Relaxed point defects in GeZn2Se4 (I-4)

Each is one defect in a periodic cell, named by the atoms that it adds and removes. Nearby atoms may have rearranged, and its site needn't be the most stable one. Unless it was free, the lattice is the bulk crystal's, which may come from another functional.

One Se vacancy (Ge8Se31Zn16, charge +2), relaxed in r2SCAN+rVV10:
55
Lattice="-10.903 0 0 0 -10.903 0 -5.4515 -5.4515 11.0239" pbc="T T T"
Ge -10.876 -5.448 0.019
Ge -5.385 -5.409 0.036
Ge -5.44 -0.022 0.017
Zn -8.104 -2.815 0.089
Se -1.429 -6.727 1.395
Se -4.006 -9.727 1.48
Se -6.82 -6.656 1.484
Se -9.447 -4.288 1.514
Se -4.009 -4.19 1.533
Se -6.941 -1.157 1.464
Se -1.413 -1.226 1.485
Zn -5.427 -8.219 2.783
Zn -10.871 -2.78 2.792
Zn -5.483 -2.647 2.772
Zn -11.162 -7.834 3.157
Se -9.419 -12.183 4.038
Se -6.99 -9.61 4.038
Se -3.935 -12.17 4.063
Se -12.42 -9.613 4.077
Se -3.944 -6.761 4.061
Se -9.324 -6.699 4.067
Se -12.425 -4.157 4.066
Se -6.957 -4.116 4.052
Ge -8.175 -13.598 5.503
Ge -2.729 -13.612 5.515
Zn -10.881 -10.903 5.54
Zn -5.468 -10.886 5.507
Ge -8.161 -8.198 5.533
Ge -2.764 -8.183 5.549
Zn -10.892 -5.423 5.533
Zn -5.46 -5.446 5.489
Se -12.195 -12.411 6.985
Se -6.733 -12.418 6.977
Se -9.605 -9.382 6.988
Se -4.187 -9.386 7.008
Se -12.179 -6.987 6.973
Se -6.732 -6.96 6.973
Se -9.629 -3.881 6.975
Se -4.184 -3.921 6.955
Zn -13.624 -5.42 8.135
Zn -13.641 -10.905 8.243
Zn -8.17 -10.913 8.242
Zn -8.258 -5.489 8.153
Se -12.086 -15 9.508
Se -6.663 -14.98 9.511
Se -15.146 -12.364 9.571
Se -9.67 -12.313 9.586
Se -12.114 -9.501 9.577
Se -6.662 -9.499 9.573
Se -15.007 -6.922 9.567
Se -9.677 -6.893 9.575
Zn -13.231 -13.279 10.68
Ge -5.75 -5.83 10.692
Zn -8.214 -13.704 11.007
Zn -8.21 -8.246 11.007

One Se vacancy (Ge8Se31Zn16, charge -2), loosely relaxed in r2SCAN+rVV10:
55
Lattice="-10.903 0 0 0 -10.903 0 -5.4515 -5.4515 11.0239" pbc="T T T"
Ge -5.45 -10.906 0.017
Ge -5.457 -5.391 0.009
Zn -2.696 -2.722 0.019
Ge -10.608 -10.652 0.263
Se -1.449 -6.641 1.424
Se -9.455 -4.229 1.417
Se -1.363 -1.292 1.373
Se -6.956 -1.181 1.432
Se -4.017 -9.696 1.471
Se -6.825 -6.647 1.531
Se -4.067 -4.179 1.485
Zn -10.936 -2.743 2.72
Zn -5.387 -8.191 2.84
Zn -5.494 -2.649 2.759
Zn -10.972 -7.874 2.974
Se -12.02 -9.811 3.523
Se -9.353 -12.316 4.041
Se -3.972 -12.128 4.045
Se -7.039 -9.588 4.017
Se -12.449 -4.143 4.05
Se -3.861 -6.898 4.14
Se -9.333 -6.607 4.078
Se -6.859 -4.168 4.083
Zn -10.862 -10.875 5.343
Ge -2.754 -13.595 5.488
Zn -5.517 -10.886 5.53
Ge -8.186 -8.149 5.517
Zn -5.323 -5.539 5.486
Ge -8.158 -2.805 5.539
Ge -13.482 -8.559 5.615
Zn -10.985 -5.426 5.563
Se -12.21 -12.329 6.889
Se -9.654 -9.391 6.921
Se -6.78 -12.416 6.971
Se -6.756 -6.954 6.981
Se -12.159 -6.864 7.043
Se -9.62 -3.972 6.993
Se -4.164 -3.91 6.964
Se -4.45 -9.514 7.158
Zn -13.775 -10.956 8.201
Zn -8.222 -10.912 8.213
Zn -13.694 -5.511 8.24
Zn -8.197 -5.469 8.314
Se -12.211 -9.535 9.531
Se -12.164 -14.959 9.58
Se -6.695 -15.007 9.611
Se -15.16 -12.435 9.637
Se -9.702 -12.301 9.601
Se -6.739 -9.5 9.555
Se -9.714 -6.909 9.599
Se -15.224 -6.826 9.553
Zn -13.347 -13.367 10.872
Zn -13.697 -8.121 10.906
Zn -8.146 -13.679 10.979
Ge -5.462 -10.883 11.011

One Zn vacancy (Ge8Se32Zn15, charge -2), relaxed in r2SCAN+rVV10:
55
Lattice="-10.903 0 0 0 -10.903 0 -5.4515 -5.4515 11.0239" pbc="T T T"
Ge -10.905 -10.9 0.015
Ge -5.452 -10.892 0.004
Zn -2.725 -8.163 0.02
Ge -10.904 -5.444 0.005
Zn -8.166 -2.734 0.019
Se -6.864 -6.7 1.432
Se -4.035 -4.22 1.449
Se -9.49 -9.664 1.469
Se -3.996 -9.698 1.482
Se -1.412 -6.671 1.469
Se -9.477 -4.237 1.473
Se -1.406 -1.26 1.453
Se -6.886 -1.206 1.472
Zn -10.953 -8.206 2.839
Zn -5.428 -8.18 2.771
Zn -10.845 -2.702 2.841
Zn -5.467 -2.721 2.776
Se -9.439 -12.156 4.11
Se -3.951 -12.227 4.07
Se -12.382 -9.643 4.103
Se -6.955 -9.572 4.069
Se -9.387 -6.763 4.06
Se -3.957 -6.732 4.052
Se -6.951 -4.164 4.055
Se -12.425 -4.134 4.068
Ge -8.215 -13.583 5.441
Ge -2.691 -8.214 5.442
Zn -5.457 -10.907 5.501
Zn -10.907 -5.459 5.492
Zn -5.456 -5.455 5.498
Ge -13.596 -13.601 5.581
Ge -8.208 -8.194 5.578
Se -12.166 -12.417 6.947
Se -9.643 -9.396 6.918
Se -4.14 -9.395 6.941
Se -9.589 -3.957 6.94
Se -6.764 -12.418 6.955
Se -12.213 -6.958 6.955
Se -6.716 -6.943 6.974
Se -4.185 -3.961 6.959
Zn -13.61 -10.963 8.17
Zn -8.205 -10.838 8.163
Zn -8.186 -5.467 8.237
Zn -13.628 -5.436 8.227
Se -12.117 -14.917 9.544
Se -6.698 -14.941 9.579
Se -15.145 -12.312 9.562
Se -9.65 -12.298 9.56
Se -12.159 -9.501 9.555
Se -6.674 -9.489 9.556
Se -15.11 -6.858 9.585
Se -9.703 -6.88 9.557
Zn -13.645 -13.64 10.993
Ge -10.904 -10.9 11.007
Zn -8.178 -8.181 10.994

One Ge vacancy (Ge7Se32Zn16, charge -4), relaxed in r2SCAN+rVV10:
55
Lattice="-10.903 0 0 0 -10.903 0 -5.4515 -5.4515 11.0239" pbc="T T T"
Ge -5.447 -10.897 0
Ge 0 -5.448 0.001
Zn -8.248 -8.303 0.104
Zn -2.657 -2.612 0.088
Se -9.504 -9.728 1.428
Se -6.884 -6.678 1.434
Se -9.478 -4.223 1.45
Se -4.015 -4.243 1.435
Se -6.89 -1.23 1.429
Se -1.439 -1.181 1.434
Se -4.016 -9.68 1.467
Se -1.421 -6.671 1.45
Zn -10.754 -8.202 2.619
Zn -11.05 -2.681 2.609
Zn -5.466 -8.189 2.714
Zn -5.44 -2.717 2.686
Se -9.421 -12.239 3.992
Se -12.388 -9.537 4.012
Se -3.969 -12.209 4.056
Se -6.958 -9.597 4.065
Se -3.988 -6.758 4.083
Se -9.396 -6.723 4.077
Se -12.404 -4.165 4.083
Se -6.916 -4.13 4.077
Zn -10.898 -10.896 5.422
Ge -8.203 -13.615 5.503
Zn -5.463 -10.911 5.509
Ge -13.61 -8.176 5.516
Ge -8.165 -8.152 5.52
Zn -10.9 -5.447 5.519
Ge -2.734 -2.735 5.513
Zn -5.455 -5.449 5.59
Se -12.192 -12.369 6.943
Se -9.585 -9.444 6.945
Se -6.743 -12.425 6.972
Se -4.149 -9.409 6.956
Se -12.171 -6.964 6.962
Se -6.766 -6.963 7.028
Se -9.605 -3.957 6.958
Se -4.107 -3.957 7.01
Zn -13.632 -10.886 8.291
Zn -8.162 -10.937 8.298
Zn -13.658 -5.574 8.385
Zn -8.116 -5.333 8.39
Se -6.586 -15.031 9.632
Se -12.115 -14.923 9.569
Se -15.119 -12.321 9.572
Se -9.651 -12.344 9.61
Se -12.147 -9.472 9.594
Se -6.692 -9.482 9.57
Se -9.697 -6.87 9.562
Se -15.216 -6.774 9.597
Zn -8.023 -13.74 10.918
Zn -13.789 -8.085 10.88
Ge -10.904 -10.907 11.018

One interstitial Se atom (Ge8Se33Zn16, charge -2), loosely relaxed in r2SCAN+rVV10:
57
Lattice="-10.903 0 0 0 -10.903 0 -5.4515 -5.4515 11.0239" pbc="T T T"
Ge -5.482 -10.857 0.001
Ge -5.485 -5.509 0.002
Ge -0.082 -5.1 0.041
Ge -10.822 -10.669 0.096
Zn -8.21 -2.815 0.139
Se -0.859 -2.886 0.841
Se -4.032 -9.676 1.44
Se -9.273 -9.462 1.417
Se -1.422 -6.656 1.428
Se -4.032 -4.276 1.37
Se -6.791 -6.79 1.465
Se -6.862 -1.211 1.469
Se -9.024 -4.536 1.636
Se -1.31 -11.389 1.779
Zn -10.86 -8.106 2.679
Zn -5.391 -2.734 2.682
Zn -5.412 -8.241 2.811
Zn -10.621 -3.234 2.92
Se -9.443 -12.312 3.964
Se -12.451 -9.519 3.978
Se -6.833 -4.197 4.026
Se -3.909 -12.25 4.065
Se -6.968 -9.63 4.102
Se -3.973 -6.756 4.087
Se -9.415 -6.744 4.143
Se -12.418 -4.293 4.195
Zn -10.986 -10.958 5.316
Ge -8.149 -2.797 5.412
Zn -5.431 -10.942 5.529
Ge -13.615 -8.156 5.567
Ge -8.2 -8.203 5.557
Zn -5.427 -5.463 5.551
Ge -13.615 -2.777 5.558
Zn -10.924 -5.542 5.671
Se -9.774 -9.46 6.831
Se -6.787 -12.495 6.882
Se -12.196 -12.381 6.944
Se -4.185 -9.397 6.98
Se -6.745 -6.956 6.994
Se -9.554 -3.961 6.955
Se -4.173 -3.939 7.026
Se -12.238 -6.98 7.133
Zn -8.441 -11.12 8.015
Zn -13.649 -10.882 8.269
Zn -8.101 -5.409 8.303
Zn -13.702 -5.471 8.357
Se -6.919 -9.686 9.017
Se -12.146 -14.916 9.524
Se -6.607 -14.823 9.518
Se -9.69 -6.795 9.538
Se -9.773 -12.429 9.567
Se -15.194 -12.159 9.585
Se -12.128 -9.485 9.59
Se -15.164 -6.847 9.716
Zn -8.335 -8.506 10.6
Zn -13.612 -13.449 10.883
Zn -8.128 -13.592 11.013

One interstitial Zn atom (Ge8Se32Zn17, charge +2), relaxed in r2SCAN+rVV10:
57
Lattice="-10.903 0 0 0 -10.903 0 -5.4515 -5.4515 11.0239" pbc="T T T"
Se -4.121 -4.068 1.344
Se -1.328 -6.839 1.351
Se -6.915 -1.215 1.441
Se -9.435 -9.705 1.464
Se -4.018 -9.727 1.469
Se -6.896 -6.657 1.464
Se -9.458 -4.254 1.476
Se -1.428 -1.183 1.459
Zn -5.518 -8.252 2.663
Zn -2.73 -5.457 2.74
Zn -10.831 -2.648 2.666
Zn -10.812 -8.251 2.839
Zn -5.54 -2.656 2.834
Se -3.937 -12.192 4.035
Se -12.421 -9.61 4.047
Se -9.388 -12.177 4.054
Se -6.969 -9.618 4.059
Se -9.364 -6.749 4.055
Se -6.997 -4.149 4.059
Se -4.1 -6.841 4.161
Se -12.259 -4.064 4.161
Ge -8.19 -13.606 5.526
Zn -10.902 -10.92 5.516
Zn -5.45 -10.896 5.513
Ge -8.166 -8.191 5.527
Ge -2.791 -13.587 5.561
Ge -13.562 -8.213 5.568
Zn -10.795 -5.518 5.593
Zn -5.559 -5.39 5.595
Se -12.199 -12.433 6.983
Se -6.729 -12.417 6.977
Se -9.618 -9.397 6.967
Se -4.152 -9.383 6.973
Se -12.174 -6.96 7.008
Se -6.748 -6.992 7.012
Se -4.169 -3.951 6.993
Se -9.602 -3.919 6.998
Zn -13.637 -10.912 8.247
Zn -8.179 -10.907 8.227
Zn -8.178 -5.452 8.254
Zn -13.621 -5.446 8.29
Se -6.651 -14.935 9.528
Se -9.679 -12.334 9.549
Se -12.127 -9.486 9.544
Se -6.685 -9.467 9.538
Se -9.71 -6.86 9.536
Se -12.12 -14.912 9.563
Se -15.151 -12.32 9.557
Se -15.142 -6.875 9.561
Zn -8.246 -13.747 10.937
Zn -8.106 -8.061 10.931
Ge -16.338 -16.336 11.018
Zn -13.641 -13.632 11.009
Ge -10.953 -10.957 10.97
Ge -16.318 -10.838 10.974
Zn -13.632 -8.187 11.001
Ge -10.924 -5.458 11.017

One interstitial Ge atom (Ge9Se32Zn16, charge +4), loosely relaxed in r2SCAN+rVV10:
57
Lattice="-10.903 0 0 0 -10.903 0 -5.4515 -5.4515 11.0239" pbc="T T T"
Se -1.339 -6.841 1.389
Se -4.115 -4.063 1.374
Se -6.921 -1.227 1.434
Se -4.021 -9.751 1.487
Se -9.433 -9.69 1.463
Se -6.912 -6.645 1.463
Se -9.428 -4.263 1.476
Se -1.429 -1.154 1.468
Zn -5.556 -8.277 2.604
Zn -10.786 -2.614 2.583
Ge -2.728 -5.452 2.739
Zn -10.779 -8.307 2.928
Zn -5.584 -2.605 2.911
Se -3.929 -12.171 4.029
Se -9.333 -6.756 4.039
Se -7.03 -4.149 4.042
Se -9.409 -12.183 4.055
Se -12.432 -9.645 4.054
Se -6.947 -9.619 4.062
Se -4.083 -6.817 4.149
Se -12.261 -4.086 4.135
Ge -8.203 -13.599 5.525
Zn -10.896 -10.94 5.536
Zn -5.449 -10.889 5.527
Ge -8.152 -8.2 5.526
Ge -2.866 -13.559 5.599
Ge -13.482 -8.248 5.617
Zn -10.733 -5.586 5.614
Zn -5.625 -5.323 5.622
Se -12.208 -12.467 6.984
Se -6.724 -12.427 6.97
Se -9.622 -9.388 6.961
Se -4.149 -9.352 6.974
Se -12.15 -6.953 7.04
Se -6.732 -6.99 7.005
Se -4.19 -3.956 7.02
Se -9.623 -3.919 6.987
Zn -13.642 -10.917 8.243
Zn -8.171 -10.901 8.186
Zn -8.183 -5.451 8.251
Zn -13.626 -5.448 8.316
Se -6.656 -14.919 9.536
Se -9.663 -12.341 9.523
Se -12.105 -9.488 9.532
Se -6.693 -9.453 9.517
Se -9.711 -6.872 9.543
Se -12.116 -14.909 9.563
Se -15.177 -12.318 9.558
Se -15.153 -6.879 9.561
Zn -8.312 -13.806 10.913
Ge -10.984 -11.019 10.923
Ge -16.28 -10.768 10.934
Zn -8.047 -8 10.901
Ge -16.331 -16.326 11.015
Zn -13.647 -13.634 10.998
Zn -13.623 -8.183 10.982
Ge -10.931 -5.462 11.016

One interstitial Ge atom (Ge9Se32Zn16, charge +2), relaxed in r2SCAN+rVV10:
57
Lattice="-10.903 0 0 0 -10.903 0 -5.4515 -5.4515 11.0239" pbc="T T T"
Se -1.31 -6.872 1.323
Se -4.279 -4.053 1.345
Se -6.937 -1.195 1.425
Se -9.445 -9.686 1.469
Se -4.037 -9.728 1.474
Se -6.899 -6.699 1.456
Se -9.436 -4.287 1.464
Se -1.413 -1.173 1.467
Ge -1.874 -4.467 1.824
Zn -10.752 -2.602 2.723
Zn -5.417 -8.16 2.755
Zn -10.821 -8.266 2.894
Zn -5.611 -2.589 2.901
Se -3.931 -12.187 4.035
Se -6.937 -9.58 4.037
Se -3.91 -6.701 4.02
Se -9.329 -12.129 4.078
Se -12.441 -9.614 4.057
Se -9.363 -6.748 4.069
Se -7.008 -4.154 4.068
Se -12.215 -4.054 4.27
Ge -8.181 -13.615 5.542
Zn -10.906 -10.888 5.513
Zn -5.458 -10.88 5.501
Ge -8.142 -8.19 5.527
Ge -2.739 -8.162 5.504
Zn -5.468 -5.479 5.48
Ge -2.812 -13.584 5.586
Zn -10.785 -5.589 5.659
Se -12.186 -12.42 6.972
Se -6.715 -12.415 6.979
Se -9.605 -9.381 6.97
Se -4.18 -9.37 6.956
Se -12.215 -7.01 7.013
Se -6.725 -6.971 6.987
Se -4.201 -3.976 6.974
Se -9.606 -3.921 7.008
Zn -13.616 -10.87 8.179
Zn -8.175 -10.908 8.212
Zn -8.136 -5.427 8.237
Zn -13.643 -5.468 8.259
Se -12.139 -14.93 9.539
Se -6.644 -14.909 9.545
Se -15.074 -12.365 9.469
Se -9.69 -12.336 9.527
Se -12.137 -9.478 9.526
Se -9.713 -6.822 9.496
Se -6.692 -9.501 9.564
Se -15.157 -6.879 9.567
Zn -8.291 -13.761 10.932
Ge -11.011 -10.995 10.936
Ge -16.227 -10.93 10.896
Zn -8.169 -8.008 10.903
Ge -16.331 -16.324 11.019
Zn -13.623 -13.658 11.005
Zn -13.637 -8.19 10.995
Ge -10.933 -5.445 11.01

Se in place of one Zn atom (Ge8Se33Zn15, charge +2), relaxed in r2SCAN+rVV10:
56
Lattice="-10.903 0 0 0 -10.903 0 -5.4515 -5.4515 11.0239" pbc="T T T"
Se -9.367 -9.78 1.395
Se -6.868 -6.659 1.449
Se -4.03 -9.716 1.474
Se -1.49 -6.629 1.466
Se -3.983 -4.259 1.461
Se -9.465 -4.231 1.478
Se -6.894 -1.225 1.463
Se -1.431 -1.22 1.461
Se -10.864 -8.196 2.728
Zn -5.454 -8.181 2.736
Zn -10.902 -2.717 2.767
Zn -5.439 -2.746 2.772
Se -6.972 -9.581 4.047
Se -9.396 -12.204 4.057
Se -3.969 -12.184 4.09
Se -12.621 -9.774 4.085
Se -3.965 -6.755 4.054
Se -9.237 -6.545 4.052
Se -6.964 -4.163 4.09
Se -12.432 -4.126 4.053
Ge -13.629 -13.616 5.54
Ge -8.196 -13.622 5.538
Zn -10.903 -10.946 5.527
Zn -5.5 -10.894 5.538
Ge -8.128 -8.153 5.535
Ge -2.798 -8.178 5.543
Zn -10.945 -5.403 5.525
Zn -5.428 -5.442 5.54
Se -9.631 -9.356 6.924
Se -12.178 -7.002 6.94
Se -12.198 -12.42 7.013
Se -6.753 -12.429 6.995
Se -4.196 -9.396 7.014
Se -6.724 -6.948 7.014
Se -9.624 -3.941 6.99
Se -4.148 -3.934 6.992
Zn -8.199 -10.889 8.213
Zn -13.612 -5.471 8.226
Zn -13.633 -10.897 8.278
Zn -8.187 -5.441 8.274
Se -12.124 -14.943 9.546
Se -15.121 -6.909 9.543
Se -6.651 -14.917 9.567
Se -15.168 -12.33 9.577
Se -9.669 -12.315 9.564
Se -12.108 -9.475 9.552
Se -6.712 -9.473 9.567
Se -9.7 -6.871 9.557
Zn -8.239 -13.707 10.987
Zn -13.562 -13.566 10.958
Ge -10.894 -10.897 11.014
Ge -16.321 -10.835 10.996
Zn -13.605 -8.198 11.011
Zn -8.204 -8.154 11.014
Ge -10.913 -5.456 11.02
Ge -5.488 -5.523 10.968

Zn in place of one Ge atom (Ge7Se32Zn17, charge -2), relaxed in r2SCAN+rVV10:
56
Lattice="-10.903 0 0 0 -10.903 0 -5.4515 -5.4515 11.0239" pbc="T T T"
Zn -10.9 -10.894 0.014
Ge -5.454 -10.897 0.004
Zn -8.218 -8.234 0.036
Ge -5.455 -5.451 0.003
Ge -0.005 -5.445 0.001
Zn -2.694 -2.679 0.044
Se -6.886 -6.67 1.443
Se -9.418 -9.668 1.503
Se -4.021 -9.684 1.468
Se -1.428 -6.67 1.452
Se -9.47 -4.238 1.458
Se -4.021 -4.247 1.457
Se -6.88 -1.23 1.45
Se -1.48 -1.235 1.489
Zn -10.826 -8.18 2.679
Zn -5.468 -8.182 2.729
Zn -10.971 -2.713 2.674
Zn -5.447 -2.73 2.728
Se -9.416 -12.227 4.024
Se -12.395 -9.564 4.028
Se -3.971 -12.212 4.068
Se -6.952 -9.587 4.076
Se -3.974 -6.757 4.064
Se -9.395 -6.73 4.068
Se -12.414 -4.156 4.07
Se -6.944 -4.141 4.072
Ge -8.194 -13.622 5.511
Zn -10.908 -10.906 5.465
Zn -5.458 -10.9 5.512
Ge -13.618 -8.174 5.51
Ge -8.176 -8.157 5.523
Zn -10.907 -5.45 5.508
Zn -5.448 -5.446 5.549
Ge -2.732 -2.732 5.518
Se -12.199 -12.395 6.965
Se -6.746 -12.409 6.962
Se -9.602 -9.421 6.954
Se -4.143 -9.408 6.955
Se -12.178 -6.967 6.962
Se -6.76 -6.951 7.004
Se -4.126 -3.956 6.998
Se -9.621 -3.946 6.956
Zn -13.623 -10.89 8.282
Zn -8.174 -10.92 8.274
Zn -13.64 -5.522 8.329
Zn -8.16 -5.385 8.325
Se -6.691 -14.891 9.537
Se -15.129 -6.907 9.531
Se -12.123 -14.93 9.563
Se -15.129 -12.314 9.569
Se -9.686 -12.322 9.583
Se -12.121 -9.477 9.579
Se -6.691 -9.481 9.564
Se -9.689 -6.867 9.57
Zn -8.128 -13.672 10.974
Zn -13.686 -8.139 10.962

Ge in place of one Se atom (Ge9Se31Zn16, charge -2), loosely relaxed in r2SCAN+rVV10:
56
Lattice="-10.903 0 0 0 -10.903 0 -5.4515 -5.4515 11.0239" pbc="T T T"
Ge -10.867 -5.49 0.005
Ge -5.455 -5.479 0.023
Ge -10.915 -10.905 0.104
Zn -8.087 -8.456 0.234
Se -1.599 -1.308 1.344
Se -4 -9.68 1.448
Se -6.831 -1.241 1.405
Se -6.863 -6.695 1.481
Se -1.447 -6.643 1.45
Se -4.027 -4.275 1.482
Se -9.48 -4.208 1.469
Ge -9.548 -9.737 1.696
Zn -10.898 -2.549 2.635
Zn -10.946 -8.168 2.78
Zn -5.377 -8.124 2.766
Zn -5.473 -2.765 2.778
Se -9.426 -11.653 3.432
Se -3.959 -12.207 4.056
Se -12.538 -9.494 4.073
Se -6.857 -9.542 4.1
Se -9.441 -6.713 4.117
Se -3.949 -6.685 4.128
Se -12.262 -4.069 4.065
Se -7 -4.087 4.078
Zn -10.869 -10.84 5.265
Ge -8.434 -13.438 5.418
Ge -13.583 -13.612 5.488
Ge -8.164 -8.143 5.514
Zn -5.523 -5.356 5.507
Zn -5.464 -10.968 5.591
Ge -2.801 -8.157 5.603
Zn -10.875 -5.415 5.642
Se -12.11 -12.355 6.865
Se -9.584 -9.458 6.898
Se -6.738 -12.484 6.981
Se -12.227 -6.969 7.027
Se -6.711 -6.972 6.985
Se -4.099 -3.919 6.963
Se -4.168 -9.463 7.058
Se -9.569 -4.007 7.086
Zn -8.134 -10.968 8.205
Zn -13.606 -11.006 8.286
Zn -13.651 -5.459 8.325
Zn -8.159 -5.5 8.3
Se -6.654 -9.546 9.538
Se -9.707 -6.949 9.538
Se -6.672 -14.977 9.566
Se -12.095 -14.932 9.56
Se -9.677 -12.325 9.572
Se -12.131 -9.524 9.571
Se -15.176 -6.889 9.562
Se -15.039 -12.44 9.697
Zn -8.218 -8.307 10.949
Zn -8.131 -13.642 10.99
Zn -13.648 -8.18 10.983
Ge -10.857 -5.468 10.987

Ge in place of one Zn atom (Ge9Se32Zn15, charge +2), relaxed in r2SCAN+rVV10:
56
Lattice="-10.903 0 0 0 -10.903 0 -5.4515 -5.4515 11.0239" pbc="T T T"
Ge -5.466 -10.903 0.002
Ge -5.45 -5.443 0.008
Se -9.472 -9.67 1.512
Se -4.031 -9.715 1.486
Se -6.879 -6.655 1.472
Se -1.423 -6.695 1.494
Se -9.452 -4.235 1.485
Se -4.006 -4.246 1.473
Se -6.908 -1.204 1.458
Se -1.446 -1.224 1.47
Zn -5.458 -8.181 2.738
Ge -10.898 -8.175 2.752
Zn -10.902 -2.724 2.757
Zn -5.457 -2.719 2.753
Se -9.385 -12.211 4.04
Se -3.938 -12.187 4.046
Se -12.38 -9.581 4.024
Se -6.959 -9.616 4.043
Se -9.425 -6.767 4.024
Se -3.962 -6.733 4.032
Se -12.43 -4.136 4.042
Se -6.974 -4.157 4.051
Ge -2.734 -13.617 5.514
Zn -10.834 -10.951 5.535
Zn -5.46 -10.935 5.503
Ge -8.14 -8.241 5.542
Ge -2.768 -8.106 5.534
Zn -10.974 -5.407 5.53
Zn -5.451 -5.425 5.507
Ge -8.174 -2.727 5.515
Se -4.143 -9.41 6.943
Se -12.191 -12.405 6.965
Se -6.741 -12.431 6.985
Se -9.62 -9.385 6.983
Se -12.187 -6.973 6.987
Se -6.752 -6.957 6.962
Se -9.614 -3.955 6.952
Se -4.16 -3.93 6.972
Zn -13.612 -10.902 8.265
Zn -8.183 -10.928 8.25
Zn -8.198 -5.454 8.259
Zn -13.641 -5.439 8.252
Se -12.142 -14.93 9.569
Se -6.67 -14.919 9.558
Se -15.15 -12.329 9.568
Se -9.681 -12.329 9.585
Se -12.117 -9.478 9.561
Se -6.698 -9.491 9.58
Se -15.134 -6.865 9.585
Se -9.703 -6.867 9.562
Zn -8.238 -13.708 11
Zn -13.58 -13.568 10.993
Ge -16.3 -10.853 11.009
Zn -13.612 -8.19 11.019
Zn -8.208 -8.17 11.02
Ge -5.513 -5.486 11.005
